Relaxed crystal structures

K2Ag4S3 (C2/m), relaxed in PBE:
{"group": "C2/m", "cell": {"a": 17.824, "b": 4.29, "c": 11.719, "beta": 108.43}, "sites": [["K", "4i", 0.168, 0, 0.3404], ["K", "4i", 0.3144, 0, 0.1586], ["Ag", "4i", 0.0926, 0, 0.0096], ["Ag", "4i", 0.0892, 0, 0.5856], ["Ag", "4i", 0.4772, 0, 0.8669], ["Ag", "4i", 0.4854, 0, 0.6216], ["S", "4i", 0.0325, 0, 0.7742], ["S", "4i", 0.3397, 0, 0.8879], ["S", "4i", 0.3545, 0, 0.458]]}

K2Ag4Se3 (C2/m), relaxed in PBE:
{"group": "C2/m", "cell": {"a": 18.314, "b": 4.463, "c": 12.027, "beta": 108.27}, "sites": [["K", "4i", 0.1638, 0, 0.3384], ["K", "4i", 0.3155, 0, 0.1577], ["Ag", "4i", 0.0886, 0, 0.0149], ["Ag", "4i", 0.0846, 0, 0.5819], ["Ag", "4i", 0.4804, 0, 0.8699], ["Ag", "4i", 0.4893, 0, 0.6221], ["Se", "4i", 0.0328, 0, 0.7759], ["Se", "4i", 0.3387, 0, 0.8857], ["Se", "4i", 0.3545, 0, 0.4578]]}

K2AgSb (Cmcm), relaxed in PBE:
{"group": "Cmcm", "cell": {"a": 10.605, "b": 8.358, "c": 6.362}, "sites": [["Ag", "4a", 0, 0, 0], ["Sb", "4c", 0, 0.2648, 0.25], ["K", "8g", 0.1724, 0.6495, 0.25]]}

Cs3KAg4 (Pm-3m), relaxed in PBE:
{"group": "Pm-3m", "cell": {"a": 7.591}, "sites": [["K", "1a", 0, 0, 0], ["Cs", "3c", 0, 0.5, 0.5], ["Ag", "1b", 0.5, 0.5, 0.5], ["Ag", "3d", 0.5, 0, 0]]}

KAgTe (I4/mmm), relaxed in PBE:
{"group": "I4/mmm", "cell": {"a": 12.803, "c": 6.972}, "sites": [["Ag", "8h", 0.1408, 0.1408, 0], ["Te", "8i", 0.2917, 0, 0], ["K", "8j", 0.186, 0.5, 0]]}

KAgSe (I4/mmm), relaxed in PBE:
{"group": "I4/mmm", "cell": {"a": 11.96, "c": 6.572}, "sites": [["Ag", "8h", 0.1401, 0.1401, 0], ["Se", "8i", 0.2927, 0, 0], ["K", "8j", 0.1869, 0.5, 0]]}

KAgSe (I41/amd), relaxed in PBE:
{"group": "I4_1/amd", "origin": 2, "cell": {"a": 6.157, "c": 26.007}, "sites": [["Ag", "8c", 0, 0, 0], ["Se", "8e", 0, 0.25, 0.0756], ["K", "4a", 0, 0.75, 0.125], ["K", "4b", 0, 0.25, 0.375]]}

K2Ag4S3 (P-42m), relaxed in PBE:
{"group": "P-42m", "cell": {"a": 11.346, "c": 6.628}, "sites": [["K", "4n", 0.1323, 0.1323, 0.7502], ["S", "4n", 0.154, 0.154, 0.2786], ["S", "2e", 0.5, 0, 0], ["Ag", "8o", 0.3408, 0.0995, 0.159]]}

KAgTe (I41/amd), relaxed in PBE:
{"group": "I4_1/amd", "origin": 2, "cell": {"a": 6.61, "c": 26.819}, "sites": [["Ag", "8c", 0, 0, 0], ["Te", "8e", 0, 0.25, 0.0776], ["K", "4a", 0, 0.75, 0.125], ["K", "4b", 0, 0.25, 0.375]]}

K2AgBi (I4/mmm), relaxed in PBE:
{"group": "I4/mmm", "cell": {"a": 13.739, "c": 7.544}, "sites": [["Ag", "8h", 0.1051, 0.1051, 0], ["Bi", "8i", 0.2823, 0, 0], ["K", "8j", 0.1507, 0.5, 0], ["K", "8f", 0.25, 0.25, 0.25]]}

K2Ag4Se3 (P-4m2), relaxed in PBE:
{"group": "P-4m2", "cell": {"a": 6.441, "c": 9.695}, "sites": [["K", "1a", 0, 0, 0], ["K", "1b", 0.5, 0.5, 0], ["Se", "2g", 0, 0.5, 0.1116], ["Se", "1d", 0, 0, 0.5], ["Ag", "4j", 0.274, 0, 0.6801]]}

K4Ag6Se5 (Amm2), relaxed in PBE:
{"group": "Amm2", "cell": {"a": 6.121, "b": 6.549, "c": 31.663}, "sites": [["Se", "2a", 0, 0, 0], ["Ag", "4c", 0.2621, 0, 0.0599], ["Se", "2b", 0.5, 0, 0.1235], ["K", "2a", 0, 0, 0.1704], ["K", "2b", 0.5, 0, 0.6362], ["Se", "2a", 0, 0, 0.6851], ["Ag", "4c", 0.2521, 0, 0.7469], ["Se", "2b", 0.5, 0, 0.8097], ["K", "2a", 0, 0, 0.8505], ["K", "2b", 0.5, 0, 0.3423], ["Se", "2a", 0, 0, 0.383], ["Ag", "4d", 0, 0.222, 0.4468]]}

KAgSe (Cmcm), relaxed in PBE:
{"group": "Cmcm", "cell": {"a": 6.508, "b": 12.3, "c": 5.979}, "sites": [["Ag", "4a", 0, 0, 0], ["Se", "4c", 0, 0.1624, 0.25], ["K", "4c", 0, 0.7113, 0.25]]}
